Relaxed structures: BeSb on amorphous Al2O3

The learned potential PET-MAD made the oxide and the electrode by melting and quenching. DFT then relaxed the atoms toward forces of 0.1 eV/Å.

A periodic stack of oxide and electrode (Al58Be33O87Sb32), relaxed in r2SCAN:
210
Lattice="10.5 0 0 0 10.5 0 0 0 27.6058" pbc="T T T"
Al 9.961 3.387 0.406
O 1.923 5.974 0.492
O 6.987 5.758 0.594
Al 0.286 6.396 0.651
O 4.348 1.737 1.134
O 1.254 3.259 1.073
O 4.125 4.632 1.145
O 9.143 1.956 1.191
O 6.571 3.299 1.323
O 9.91 4.98 1.337
O 2.499 9.621 1.3
O 6.742 0.252 1.366
Al 4.963 10.425 1.403
Al 9.995 0.415 1.554
Al 7.44 1.816 1.67
Al 7.313 9.05 1.679
O 5.537 8.651 1.803
Al 4.904 3.22 1.926
Al 2.823 5.564 1.908
O 0.304 7.752 1.855
O 0.903 1.079 2.298
Al 7.03 5.928 2.356
Al 1.869 8.384 2.361
O 8.994 9.664 2.35
O 3.122 7.204 2.595
O 7.832 7.507 2.582
Al 2.489 0.393 2.812
Al 1.376 2.904 2.81
O 4.25 0.065 3.07
Al 9.633 4.755 3.077
Al 4.783 7.666 3.059
Al 9.46 7.994 3.084
O 7.913 4.648 3.209
O 5.505 6.065 3.224
O 2.116 4.708 3.321
O 7.479 1.913 3.386
O 5.304 3.433 3.627
O 2.631 2.005 3.658
O 1.654 9.516 3.74
O 10.426 3.344 3.79
O 9.925 6.298 3.754
Al 7.114 3.459 4.298
O 4.9 8.534 4.558
Al 4.879 4.828 4.684
Al 4.982 10.297 4.689
O 9.747 0.673 4.819
Al 7.972 1.007 4.815
O 9.935 8.437 4.835
Al 0.438 9.867 5.024
O 6.594 0.11 5.159
Al 2.318 5.158 5.153
O 3.77 6.182 5.191
Al 10.099 2.394 5.328
Al 2.914 2.173 5.391
Al 10.031 6.767 5.416
O 8.346 2.698 5.485
O 3.449 3.822 5.539
O 6.447 4.646 5.485
O 3.77 0.639 5.768
O 0.85 5.71 6.027
Al 4.639 7.537 6.015
O 1.229 2.259 6.061
O 8.91 5.993 6.524
O 1.282 10.257 6.498
O 6.139 7.085 6.673
Al 7.12 5.703 6.793
O 3.478 8.453 6.83
Al 2.986 10.034 7.054
Be 0.912 1.14 7.226
Be 10.191 5.411 7.238
Sb 9.355 1.673 8.452
Sb 6.337 3.836 8.491
Sb 0.149 8.364 8.866
Sb 3.565 4.677 9.009
Sb 0.241 4.118 9.141
Sb 6.963 9.683 9.119
Sb 3.031 1.146 9.165
Be 0.702 0.346 9.573
Sb 4.079 7.584 9.6
Be 2.271 9.243 9.75
Be 9.186 10.127 10.045
Sb 6.132 1.242 11.012
Sb 6.543 7.645 11.149
Sb 6.896 4.249 11.198
Be 10.329 1.162 11.421
Be 1.875 0.307 11.467
Be 3.72 1.571 11.625
Sb 10.14 7.52 11.639
Sb 9.71 3.739 11.813
Sb 2.931 4.145 11.898
Sb 2.468 8.251 12.095
Be 6.637 9.7 12.627
Sb 9.073 9.975 12.63
Be 5.169 4.655 12.911
Be 5.074 0.731 13.098
Be 2.256 1.743 13.33
Be 3.002 10.323 13.339
Be 9.992 5.675 13.385
Be 0.677 0.28 13.597
Be 4.072 2.842 13.634
Sb 6.43 2.647 14.17
Sb 5.287 6.472 14.576
Be 3.938 1.077 14.918
Sb 0.214 2.567 14.865
Be 3.404 4.776 14.937
Sb 5.507 9.6 14.865
Sb 1.276 6.135 14.962
Sb 8.13 5.866 15.107
Be 2.67 2.76 15.279
Be 1.911 0.6 15.378
Sb 0.604 9.02 15.673
Be 4.633 3.104 15.908
Be 7.055 2.463 16.523
Be 4.567 5.528 16.724
Sb 7.875 0.186 16.901
Be 9.243 2.475 16.885
Be 3.16 1.683 17.029
Be 3.066 3.897 17.12
Be 7.948 4.337 17.079
Be 1.088 2.283 17.247
Be 1.82 0.08 17.585
Sb 8.572 6.815 17.75
Be 5.89 1.14 17.947
Sb 5.721 3.594 18.201
Sb 2.549 6.182 18.221
Sb 5.29 7.306 18.3
Sb 10.019 4.317 18.482
Sb 0.612 8.683 18.683
Sb 9.986 0.834 18.863
Sb 3.908 0.605 19.116
Be 2.824 2.858 19.156
Be 6.81 5.567 19.248
Be 3.207 8.716 19.382
O 2.491 3.568 20.471
O 7.144 5.207 20.729
Al 2.609 5.372 20.738
O 3.575 8.475 20.878
Al 8.799 4.29 20.973
O 6.737 10.114 21.133
O 9.274 8.133 21.246
O 8.193 2.597 21.368
Al 5.101 9.284 21.406
O -0.001 3.497 21.531
O 1.49 6.687 21.533
Al 5.799 5.985 21.644
O 6.125 7.746 21.634
Al 7.71 8.672 21.641
O 4.076 5.519 21.749
O 0.731 1.184 21.845
Al 7.158 1.223 21.843
Al 1.677 2.82 21.849
Al 10.291 7.051 22.108
Al 9.677 1.946 22.239
Al 2.659 7.88 22.242
O 9.428 5.511 22.261
O 5.84 1.819 22.704
O 8.609 0.569 22.796
O 2.808 1.797 22.87
O 4.503 9.864 22.923
O 1.84 4.38 23.018
O 1.682 9.152 22.953
Al 1.71 0.414 23.053
Al 0.036 4.424 23.218
O 6.269 5.822 23.432
O 7.731 8.594 23.429
Al 4.383 2.096 23.526
O 3.305 7.066 23.642
Al 3.312 5.205 23.654
O 10.063 2.782 23.783
O 4.521 3.834 23.88
O 0.054 7.339 23.938
Al 6.64 7.421 24.135
Al 8.414 10.065 24.236
Al 6.118 4.346 24.439
Al 5.183 10.039 24.495
O 0.876 0.204 24.624
O 7.48 3.235 24.587
Al 0.89 8.854 24.575
O 6.834 0.047 24.891
O 9.898 4.959 24.873
O 5.293 8.286 24.936
O 4.431 1.1 25.033
Al 9.462 6.602 25.207
Al 9.269 3.292 25.284
O 9.543 9.142 25.277
Al 7.216 1.669 25.423
Al 3.712 7.349 25.438
O 3.206 5.582 25.458
O 7.646 6.832 25.512
O 8.935 1.277 25.573
O 2.343 8.629 25.856
Al 0.136 0.874 26.108
O 5.792 4.684 26.162
O 0.295 2.738 26.456
O 3.505 3.164 26.665
Al 4.575 1.647 26.811
O 6.279 2.174 26.766
O 1.886 0.888 26.903
O 8.596 3.795 26.924
Al 4.106 4.995 26.864
O 4.741 6.871 26.949
O 10.006 7.15 26.865
Al 6.547 7.035 27.032
Al 9.234 8.782 26.966
Al 2.725 9.859 27.15
Al 1.952 2.625 27.192
O 4.435 10.306 27.241
Al 6.92 4.046 27.369
O 10.136 10.207 27.528
O 7.613 8.473 27.592

A periodic stack of oxide and electrode (Al58Be33O87Sb32), relaxed in r2SCAN:
210
Lattice="10.5 0 0 0 10.5 0 0 0 28.1607" pbc="T T T"
Al 3.199 5.708 0.244
O 6.511 3.407 0.304
O 9.366 4.401 0.33
Al 6.083 1.68 0.409
O 6.804 5.921 0.423
Al 0.588 0.302 0.536
O 4.309 1.254 0.63
O 3.139 4 0.568
Al 3.843 10.001 0.74
O 2.021 9.665 0.853
Al 3.007 2.407 1.026
O 1.341 5.958 0.956
Al 5.989 7.438 1.141
Al 1.461 7.774 1.065
Al 7.812 4.686 1.216
O 10.078 8.124 1.287
Al 10.484 5.094 1.513
O 4.426 6.459 1.531
O 5.225 9.207 1.532
O 10.436 0.97 2.013
O 6.607 1.145 2.007
O 9.044 5.937 2.243
O 6.953 7.619 2.621
Al 6.607 9.891 2.601
O 2.605 2.152 2.731
O 0.571 3.954 2.703
O 2.254 7.613 2.702
Al 8.85 7.87 2.72
O 7.653 3.984 2.8
O 8.401 9.645 2.762
Al 0.815 2.216 2.9
Al 3.621 6.426 3.139
Al 6.916 2.446 3.22
Al 9.501 0.307 3.663
O 3.021 4.844 3.664
Al 8.432 5.353 3.913
O 8.209 1.614 4.045
O 5.313 2.776 3.961
Al 3.395 3.064 4.135
Al 1.458 8.15 4.15
O 0.164 9.32 4.2
O 6.002 9.517 4.187
Al 1.163 4.776 4.328
O 0.29 1.465 4.354
O 8.89 7.186 4.359
Al 6.325 7.54 4.378
O 4.523 7.204 4.493
O 6.781 5.76 4.631
O 9.859 4.69 4.791
O 1.281 6.528 4.946
O 2.622 8.975 5.137
O 1.848 3.342 5.196
O 3.715 1.538 5.393
Al 5.339 2.222 5.685
O 9.058 0.083 5.815
Al 8.336 1.756 5.866
Al 0.851 2.039 5.909
Al 6.243 9.837 5.919
Al 3.089 10.493 5.924
O 7.708 3.488 6.021
O 7.073 8.253 5.985
Al 0.044 9.741 6.003
O 6.574 1.069 6.141
Al 8.612 7.403 6.113
Al 3.865 7.923 6.062
Al 6.643 4.925 6.24
O 5.125 3.775 6.436
O 1.408 0.39 6.478
Al 9.375 4.33 6.498
O 4.548 9.58 6.501
O 9.873 2.581 6.66
O 8.306 5.79 6.749
Al 0.967 6.741 6.726
O 10.226 8.075 6.668
O 2.533 7.39 7.192
O 0.362 5.189 7.307
Be 4.678 3.946 7.917
Sb 5.271 6.384 8.079
Be 3.116 7.4 8.66
Be 0.7 4.772 8.775
Sb 2.594 3.145 9.156
Sb 6.65 10.422 9.38
Sb 6.284 2.872 9.588
Sb 7.505 6.973 9.711
Sb 10.45 0.492 10.026
Sb 8.754 4.15 9.98
Sb 3.886 9.402 10.042
Sb 1.285 6.756 10.178
Be 2.422 0.977 10.422
Be 0.184 8.725 10.978
Sb 4.211 4.281 11.243
Be 8.266 10.305 11.207
Be 6.699 8.748 11.426
Be 5.831 6.619 11.544
Be 3.313 6.567 11.76
Be 4.588 8.28 12.186
Be 8.583 4.094 12.446
Be 10.095 10.337 12.377
Sb 3.9 0.931 12.513
Be 1.229 1.368 12.517
Be 1.307 6.178 12.59
Be 8.201 9.082 12.904
Sb 0.469 3.823 13.033
Be 3.034 5.014 13.38
Be 4.822 6.543 13.375
Be 6.436 7.925 13.377
Sb 10.401 8.084 13.433
Sb 8.399 1.232 13.582
Sb 7.013 5.506 13.678
Be 2.876 7.167 13.814
Be 0.474 0.307 14.194
Sb 3.799 2.824 14.601
Sb 3.045 9.665 14.651
Be 4.904 4.914 14.811
Be 1.481 2.228 14.982
Be 4.727 8.019 14.992
Sb 7.28 9.515 15.249
Be 0.246 9.091 15.576
Be 9.591 0.439 15.761
Sb 10.371 4.146 15.905
Sb 2.024 6.025 15.934
Be 1.35 0.35 16.13
Be 3.1 1.411 16.682
Sb 5.588 0.973 16.969
Be 9.095 9.247 17.022
Be 1.086 2.355 17.138
Sb 4.326 4.971 17.229
Sb 7.637 7.02 17.377
Sb 4.868 7.733 17.475
Sb 0.648 7.886 17.713
Sb 9.478 1.288 18.012
Be 7.232 2.114 18.317
Sb 2.166 10.162 18.602
Sb 3.144 2.808 18.776
Sb 7.407 4.354 19.182
Sb 8.441 8.816 19.39
Sb 10.229 4.827 19.475
Be 0.554 2.602 19.553
Be 4.033 8.873 19.551
Sb 6.085 10.479 19.646
Be 6.462 2.28 20.44
O 3.752 8.086 20.887
O 0.719 1.995 20.972
O 6.74 6.648 21.328
O 0.815 9.277 21.473
Al 6.383 4.689 21.647
Al 0.267 0.468 21.671
O 2.121 4.448 21.707
Al 5.094 7.168 21.71
O 6.097 2.825 21.792
Al 0.767 5.634 21.912
Al 2.353 8.575 21.94
O 4.747 5.379 21.995
O 9.874 6.824 22.2
O 9.193 10.397 22.168
Al 1.199 2.938 22.448
Al 8.121 6.591 22.415
Al 9.795 8.663 22.512
O 2.008 6.965 22.621
Al 3.58 4.232 22.753
O 5.326 8.43 22.953
O 6.911 0.302 23.058
O 2.777 2.627 23.132
O 7.514 5.051 23.097
O 8.143 8.143 23.248
O 0.491 1.189 23.332
O 0.282 4.32 23.277
O 2.724 9.665 23.33
Al 6.027 1.848 23.364
Al 8.557 0.839 23.605
Al 6.832 9.168 23.689
O 7.707 2.433 24.023
O 4.958 3.264 23.982
O 0.16 8.964 24.029
Al 4.347 9.381 24.142
O 4.702 0.702 24.164
O 3.365 5.184 24.326
Al 2.545 6.705 24.277
Al 1.319 10.354 24.392
Al 3.558 1.952 24.541
Al 7.64 4.104 24.598
Al 0.249 4.873 24.914
O 0.985 6.475 25.119
O 3.542 7.939 25.055
O 8.641 10.496 25.127
O 5.974 9.144 25.231
O 2.114 1.146 25.357
Al 4.51 4.369 25.443
O 9.078 4.664 25.494
Al 0.183 8.067 25.535
O 6.347 4.461 25.794
O 3.584 2.959 26.069
O 1.44 9.239 26.072
O 0.809 3.77 26.242
Al 1.96 2.451 26.546
Al 2.949 8.53 26.599
Al 8.52 0.648 26.706
O 9.497 7.625 26.651
Al 9.634 3.726 26.916
Al 6.081 9.478 26.921
O 8.995 2.215 26.952
O 4.401 5.423 27.003
O 4.298 9.488 27.249
O 6.767 0.585 27.326
Al 5.976 4.82 27.491
O 9.614 10.207 27.808
O 2.649 7.395 27.853
O 7.129 8.482 28.042
Al 9.002 8.517 28.001
O 1.627 1.729 28.148

A periodic stack of oxide and electrode (Al58Be33O87Sb32), relaxed in r2SCAN:
210
Lattice="10.5 0 0 0 10.5 0 0 0 28.0195" pbc="T T T"
O 5.242 2.327 0.103
O 4.556 5.258 0.083
O 0.256 7.267 0.211
O 7.384 4.025 0.295
O 6.526 10.276 0.276
Al 6.403 8.562 0.43
Al 5.703 4.007 0.586
O 0.932 1.579 0.704
Al 1.171 3.349 0.855
O 8.085 8.053 0.89
Al 3 5.262 0.966
Al 6.308 1.222 1.127
O 1.001 9.496 1.238
O 4.934 8.241 1.308
Al 8.496 3.509 1.497
O 2.79 3.586 1.642
O 7.964 1.766 1.772
O 10.248 3.89 1.764
O 2.218 6.505 1.946
Al 0.839 7.762 1.938
Al 1.335 0.505 2.103
O 5.378 3.999 2.376
O 5.279 1.362 2.575
O 9.809 6.886 2.642
Al 3.91 2.716 2.734
O 6.647 6.778 2.749
Al 8.211 7.697 2.718
O 2.86 0.949 2.801
O 8.196 4.553 2.878
Al 5.11 7.677 2.927
Al 8.64 0.668 2.994
O 10.416 0.64 3.128
Al 6.542 5.058 3.243
O 8.05 9.494 3.172
Al 9.928 5.163 3.256
Al 4.332 0.199 3.506
O 4.208 6.367 3.705
O 1.456 8.126 3.694
Al 2.39 6.524 3.752
O 1.081 5.275 4.037
O 4.899 9.1 3.996
O 3.324 3.245 4.349
O 8.492 1.217 4.676
O 8.118 7.521 4.739
Al 10.463 0.725 4.93
O 6.618 5.099 4.981
Al 8.124 9.243 4.991
O 4.349 0.921 5.082
O 0.421 2.411 5.117
O 9.371 4.995 5.119
Al 0.758 8.688 5.282
O 9.757 9.658 5.394
O 1.544 10.35 5.469
Al 1.955 3.184 5.551
Al 4.385 6.128 5.568
O 2.652 6.433 5.593
Al 4.411 2.648 5.718
Al 7.999 6.048 5.651
Al 0.992 5.874 5.826
Al 5.258 9.064 5.928
O 6.851 10.046 5.928
O 6.169 2.559 6.042
Al 9.901 3.567 6.021
O 5.485 7.352 6.086
Al 3.044 0.388 6.246
Al 7.46 1.354 6.151
O 0.2 7.325 6.169
O 4.533 4.484 6.262
O 2.902 2.146 6.634
O 0.964 4.293 6.591
Al 6.267 4.267 6.605
O 8.716 2.608 6.848
O 3.935 9.596 6.895
O 7.631 5.268 7.23
Be 8.799 2.362 8.387
Be 7.772 5.18 8.772
Sb 10.496 0.618 9.012
Sb 6.939 0.999 9.193
Sb 5.471 3.62 9.326
Sb 0.783 8.082 9.3
Sb 8.426 7.52 9.456
Sb 2.719 1.387 9.87
Be 7.705 3.315 10.114
Sb 4.594 9.608 10.238
Sb 0.9 4.656 10.256
Sb 4.554 6.63 10.278
Be 9.675 2.906 10.401
Be 8.975 4.993 10.786
Be 2.095 6.496 11.229
Be 10.155 6.896 11.31
Be 7.551 1.295 11.577
Be 2.444 10.095 11.595
Be 1.145 8.402 11.678
Sb 10.055 0.817 11.846
Be 7.992 7.877 11.83
Sb 4.444 3.788 12.14
Be 3.172 8.188 12.102
Be 2.54 2.226 12.247
Be 0.387 3.077 12.296
Be 8.545 3.086 12.275
Be 5.889 7.166 12.409
Sb 6.358 9.731 12.521
Be 2.042 4.612 12.663
Be 3.839 6.115 12.66
Sb 7.702 5.545 12.913
Be 1.707 6.886 13.245
Be 6.545 3.391 13.278
Sb 9.84 8.556 13.383
Be 7.843 1.538 13.835
Be 1.561 2.959 14.071
Sb 3.183 1.204 14.463
Sb 2.786 8.819 14.515
Sb 9.746 2.774 14.657
Sb 5.079 7.24 14.907
Sb 1.815 5.178 15.185
Sb 8.788 6.708 15.281
Sb 6.929 0.089 15.589
Sb 5.755 3.573 15.615
Be 1.109 1.472 15.893
Be 4.93 1.334 16.14
Be 9.926 4.766 16.14
Be 4.091 5.325 16.062
Be 7.016 8.198 16.056
Sb 0.309 9.678 16.498
Be 4.372 7.265 17.367
Sb 7.915 4.1 17.654
Sb 2.678 8.957 18.003
Sb 7.611 1.233 18.291
Sb 1.321 2.403 18.339
Sb 4.013 1.009 18.413
Sb 4.047 4.9 18.548
Sb 6.663 8.061 18.523
Be 2.324 6.689 18.68
Be 6.405 5.657 18.751
Sb 10.142 0.193 19.077
Sb 10.427 6.267 19.066
Be 4.591 7.204 19.568
Be 5.966 10.306 19.588
Be 1.56 4.55 19.713
O 4.257 7.489 21.066
O 5.898 10.111 21.149
O 2.192 4.779 21.201
O 9.585 2.836 21.287
Al 2.781 6.464 21.387
O 8.138 5.416 21.732
Al 9.598 6.613 21.716
O 6.639 2.598 21.794
Al 8.198 3.601 21.776
O 1.366 7.466 21.764
O 1.545 2.033 21.92
Al 4.71 9.001 21.88
O 3.182 9.956 21.923
Al 6.819 0.805 22.086
Al 10.312 1.593 22.238
Al 1.614 9.13 22.198
O 0.347 10.304 22.204
O 3.886 2.561 22.301
O 8.865 8.095 22.252
O 8.499 0.611 22.433
Al 2.32 3.528 22.364
Al 2.888 1.077 22.549
Al 5.355 3.359 22.755
O 5.475 5.129 22.781
Al 9.317 9.611 22.84
Al 7.198 5.435 23.22
O 3.075 6.343 23.211
O 10.294 6.138 23.428
O 5.035 8.395 23.516
O 5.952 0.523 23.625
O 7.911 3.831 23.636
Al 4.759 6.539 23.849
Al 1.444 6.923 23.769
O 1.583 8.683 23.921
O 10.408 2.287 23.97
O 2.327 3.692 24.148
O 2.293 0.769 24.197
O 6.705 6.575 24.408
O 5.284 3.128 24.565
O 9.744 9.861 24.567
Al 9.013 2.995 24.796
Al 5.403 9.599 24.919
Al 6.187 1.656 24.982
Al 1.526 2.208 25.019
Al 1.046 10.045 24.961
Al 3.763 3.925 25.233
Al 9.934 5.873 25.187
O 7.937 1.605 25.445
O 4.325 5.64 25.43
O 7.17 9.278 25.44
O 1.106 6.385 25.503
Al 7.303 7.522 25.723
O 9.58 4.302 25.755
Al 8.587 10.398 25.785
O 5.112 0.651 25.908
O 4.399 8.538 26.011
O 0.684 1.077 26.109
O 8.973 7.163 26.127
O 3.07 2.667 26.286
O 1.452 9.227 26.502
Al 4.593 6.701 26.896
Al 4.049 1.401 27.108
O 6.282 7.272 27.129
Al 3.088 8.994 27.114
Al 1.404 6.453 27.202
O 9.464 9.868 27.266
O 2.97 7.202 27.519
Al 0.745 0.053 27.595
Al 9.347 8.114 27.678
O 3.166 0.099 27.807
O 1.641 4.812 27.858

A periodic stack of oxide and electrode (Al58Be33O87Sb32), relaxed in r2SCAN:
210
Lattice="10.5 0 0 0 10.5 0 0 0 28.7643" pbc="T T T"
O 7.272 1.897 0.216
Al 9.281 5.405 0.185
O 5.721 7.734 0.217
Al 3.716 1.428 0.356
Al 2.079 5.728 0.392
O 5.105 0.149 0.496
Al 4.488 8.998 0.552
Al 9.804 9.782 0.619
Al 6.857 0.265 0.673
O 8.7 3.795 0.66
O 8.297 6.677 0.685
O 0.401 5.24 0.865
O 9.85 1.012 1.02
O 1.155 9.705 0.993
Al 6.362 3.315 1.089
O 2.308 7.313 1.215
O 4.653 2.763 1.296
Al 6.732 6.658 1.316
Al 1.206 0.922 1.493
O 5.907 5.09 1.604
Al 9.04 2.415 1.7
O 2.546 4.763 2.004
O 2.896 1.237 2.086
O 9.477 8.909 2.082
O 4.067 9.093 2.283
Al 4.278 4.99 2.375
O 6.879 10.072 2.395
Al 0.807 4.533 2.495
O 7.469 2.602 2.606
O 0.179 2.819 2.573
Al 2.959 7.772 2.748
O 6.978 7.391 2.924
Al 3.856 2.312 3.106
Al 8.025 8.832 3.07
O 4.265 6.613 3.151
O 0.728 0.365 3.287
Al 0.211 9.187 3.341
Al 5.271 9.965 3.312
O 5.16 1.19 3.729
O 4.64 3.868 3.689
O 1.582 8.132 3.786
O 0.051 5.11 3.916
Al 0.877 1.934 4.037
Al 6.853 1.793 4.058
Al 5.662 7.201 4.123
O 2.393 2.84 4.322
O 9.243 8.756 4.402
O 5.499 8.838 4.589
O 7.919 0.675 4.808
Al 5.399 4.223 5.24
O 6.098 5.876 5.201
O 6.705 3.03 5.316
O 2.459 5.974 5.303
O 0.047 1.711 5.524
Al 1.68 7.496 5.525
Al 2.485 4.265 5.574
Al 10.242 5.275 5.602
Al 9.086 0.821 6.038
O 0.013 6.978 6.049
Al 9.324 8.274 6.075
O 8.598 4.979 6.286
O 1.847 8.996 6.346
O 4.064 4.045 6.39
O 0.869 4.06 6.407
Al 7.724 3.472 6.71
Al 7.09 6.018 6.743
O 7.799 7.659 6.67
O 9.738 9.839 6.785
O 8.888 2.266 7.197
Al 0.245 2.553 7.16
O 6.401 4.442 7.405
Al 0.935 9.846 7.511
Be 4.816 4.595 7.689
Be 6.911 8.415 7.686
Sb 4.666 7.398 7.804
O 1.018 1.111 7.888
Sb 7.408 10.143 9.307
Be 1.316 1.402 9.396
Be 6.532 7.74 9.783
Sb 0.579 8.451 9.788
Sb 0.912 3.955 9.923
Sb 3.853 3.952 9.933
Sb 3.667 0.772 10.061
Sb 7.699 5.521 10.227
Be 9.831 10.418 10.361
Sb 4.214 7.587 10.562
Be 5.543 9.752 10.793
Be 10.476 1.829 11.097
Be 1.408 0.099 11.239
Be 5.304 5.502 11.408
Be 8.414 1.069 11.478
Be 2.204 8.56 11.566
Be 4.54 2.39 11.791
Sb 7.017 3.027 11.88
Sb 8.955 7.232 12.076
Be 1.037 3.144 12.377
Be 10.462 0.853 12.818
Be 9.395 2.767 12.79
Sb 6.648 10.409 12.827
Be 1.547 9.783 13.272
Sb 0.053 5.291 13.469
Sb 2.254 7.207 13.707
Be 5.583 2.094 13.786
Sb 5.014 5.854 13.822
Sb 3.069 2.707 13.876
Sb 7.581 6.865 14.71
Be 7.677 9.344 14.77
Sb 10.027 9.891 14.902
Sb 3.384 10.458 14.879
Be 5.921 0.14 15.143
Sb 9.402 2.168 15.105
Be 4.605 3.927 15.291
Be 9.683 5.719 15.75
Sb 6.608 2.505 16.026
Be 2.005 7.983 16.01
Be 6.54 8.537 16.493
Be 0.766 9.494 16.941
Be 6.847 0.252 17.011
Sb 0.14 3.847 17.052
Sb 4.161 7.526 17.134
Be 2.793 9.726 17.077
Be 4.846 10.057 17.108
Sb 3.966 3.389 17.611
Sb 0.373 7.018 17.563
Sb 8.117 7.727 18.225
Sb 8.466 0.261 18.737
Be 3.991 1.128 18.669
Sb 8.459 3.386 18.855
Sb 1.56 0.293 18.959
Be 3.827 9.415 19
Be 5.918 10.485 19.055
Sb 5.633 4.316 19.687
Be 7.719 5.918 19.715
Sb 3.423 7.09 19.879
Be 1.348 8.595 20.031
Sb 5.813 8.547 20.551
O 8.621 5.859 20.946
Be 7.565 0.604 20.958
Sb 5.255 1.303 21.125
Al 9.653 4.314 21.16
O 0.469 8.308 21.317
O 0.176 2.862 21.649
Al 9.79 6.978 21.603
O 0.415 5.543 21.666
O 3.022 4.113 21.837
O 8.714 0.518 22.037
Al 1.854 2.781 22.353
Al 4.649 4.845 22.365
O 6.237 5.812 22.388
O 1.912 1.065 22.523
O 8.438 3.632 22.479
Al 9.384 2.091 22.568
O 8.546 7.927 22.636
Al 1.958 5.428 22.678
Al 1.245 8.583 22.911
O 2.906 9.066 23.025
O 3.648 6.19 23.123
Al 8.874 9.612 23.145
Al 6.96 7.188 23.243
Al 3.312 0.479 23.34
Al 7.189 4.58 23.265
O 5.668 3.732 23.612
O 1.211 6.906 23.592
O 1.534 3.941 23.741
Al 3.906 7.825 23.913
O 0.024 9.457 23.868
O 5.697 8.181 24.005
O 3.503 2.183 24.208
O 9.509 1.875 24.305
O 7.647 10.038 24.311
O 7.7 5.911 24.401
O 4.243 10.31 24.727
Al 5.127 2.525 24.847
Al 5.961 9.88 24.902
Al 2.62 3.577 25.167
O 10.048 4.897 25.221
Al 0.809 6.15 25.164
O 6.428 1.389 25.305
Al 8.24 1.038 25.402
Al 10.156 3.129 25.472
O 3.257 7.958 25.592
O 2.323 5.348 25.651
O 10.162 7.445 25.708
Al 0.162 9.284 25.678
Al 8.743 6.134 25.872
O 4.299 3.592 26.039
O 1.293 2.641 26.07
O 1.614 10.16 26.249
O 9.193 10.159 26.227
Al 3.632 9.699 26.415
O 8.784 2.468 26.511
O 5.552 9.239 26.567
O 5.027 6.278 26.667
Al 3.158 6.518 26.715
O 7.705 7.513 26.675
Al 1.92 1.271 27.029
O 3.649 0.943 27.246
Al 6.005 7.643 27.151
Al 4.872 4.614 27.339
O 8.708 5.045 27.307
Al 8.672 8.827 27.315
O 1.661 6.824 27.677
Al 7.973 3.35 27.791
O 6.305 3.945 28.043
O 10.304 8.696 28.017
O 3.263 8.903 28.075
O 3.463 5.155 28.225
Al 1.586 8.373 28.621
O 1.836 1.699 28.733
O 8.039 9.714 28.683
